Relaxed point defects in RhSi (Pnma)

Each is one defect in a periodic cell, named by the atoms that it adds and removes. Nearby atoms may have rearranged, and its site needn't be the most stable one. Unless it was free, the lattice is the bulk crystal's, which may come from another functional.

One interstitial H atom (HRh8Si8), relaxed in r2SCAN with the lattice free:
17
Lattice="0 6.4153 -0.0001 5.5187 -9.623 -0.0107 0.0123 9.6229 -6.2993" pbc="T T T"
Si 1.815 8.821 -5.873
Si 1.815 12.087 -5.873
Rh 0.035 10.454 -5.013
Rh 0.045 13.662 -5.008
Rh 2.791 4.039 -4.415
Rh 2.813 7.247 -4.391
Si 4.541 -0.781 -3.528
Si 4.541 2.444 -3.528
Si 1.041 7.247 -2.764
Si 1.055 4.039 -2.742
Rh 2.788 -0.765 -1.853
Rh 2.788 2.428 -1.853
Rh 0.032 2.456 -1.261
Rh 0.032 5.623 -1.261
H 0.38 0.831 -0.469
Si 3.779 -5.584 -0.368
Si 3.715 -2.376 -0.369
